Relaxed structures: Fm-3m PaAs(100) on Fm-3m Cu(100)

2 cells of PaAs(100) on 5 of Cu(100), with [010] along [01-3]; the film is strained by −2.1% and −2.1% in the plane and +0.8% along its normal. The learned potential PET-MAD placed the film on the substrate, for up to three pairs of terminations. DFT then relaxed up to 6 Å on each side of the interface, with the rest of the substrate held and the rest of the film rigid, and the same atoms of each slab alone.

The interface (8 As, 35 Cu and 8 Pa atoms), relaxed in r2SCAN+rVV10:
51
Lattice="2.5239 5.0479 0 -5.0479 2.5239 0 0 0 35.84" pbc="T T F"
Cu -2.524 2.523 7.039
Cu 0 2.523 7.039
Cu -2.524 5.047 7.039
Cu 0 5.047 7.039
Cu -2.524 7.57 7.039
Cu -1.263 1.261 8.757
Cu -3.787 3.784 8.757
Cu -1.263 3.784 8.757
Cu 1.261 3.784 8.757
Cu -1.263 6.308 8.757
Cu 0.001 0.001 10.534
Cu -2.523 2.525 10.534
Cu 0.001 2.525 10.534
Cu -2.523 5.049 10.534
Cu 0.001 5.049 10.534
Cu -1.262 1.262 12.288
Cu -3.786 3.786 12.288
Cu -1.262 3.786 12.288
Cu 1.262 3.786 12.288
Cu -1.262 6.31 12.288
Cu -2.514 2.525 14.065
Cu -0.001 2.516 14.065
Cu -2.524 5.049 14.084
Cu 2.515 5.049 14.065
Cu 0 5.058 14.065
Cu -1.236 3.741 15.828
Cu -3.833 3.761 15.827
Cu 1.235 3.835 15.827
Cu -1.215 6.338 15.828
Cu -1.262 1.264 15.942
Cu -2.524 5.05 17.34
Cu 0.049 2.516 17.697
Cu -2.513 2.576 17.697
Cu -0.05 5.062 17.698
Cu -2.535 7.525 17.698
As -3.786 2.534 19.9
As 0 3.795 19.9
Pa -2.524 5.058 20.007
Pa -1.262 1.272 20.11
Pa -3.787 2.537 22.842
Pa -0.001 3.798 22.842
As -2.525 5.061 22.915
As -1.264 1.274 22.963
As -3.79 2.537 25.698
As -0.004 3.799 25.698
Pa -1.263 1.274 25.839
Pa -2.525 5.059 25.839
Pa -3.79 2.52 28.453
Pa -0.004 3.782 28.453
As -1.269 1.253 28.875
As -2.531 5.039 28.875

The strained slab of Fm-3m PaAs(100) alone (8 As and 8 Pa atoms), relaxed in r2SCAN+rVV10:
16
Lattice="2.5239 5.0479 0 -5.0479 2.5239 0 0 0 22.4" pbc="T T F"
As -3.796 2.553 6.619
As -0.01 3.815 6.619
Pa -1.273 1.29 7.057
Pa -2.535 5.076 7.057
Pa -3.797 2.56 9.668
Pa -0.011 3.822 9.668
As -1.272 1.299 9.862
As -2.534 5.085 9.862
As -3.798 2.566 12.573
As -0.012 3.828 12.573
Pa -1.271 1.302 12.714
Pa -2.533 5.088 12.714
Pa -3.798 2.549 15.328
Pa -0.012 3.811 15.328
As -1.277 1.282 15.75
As -2.539 5.068 15.75
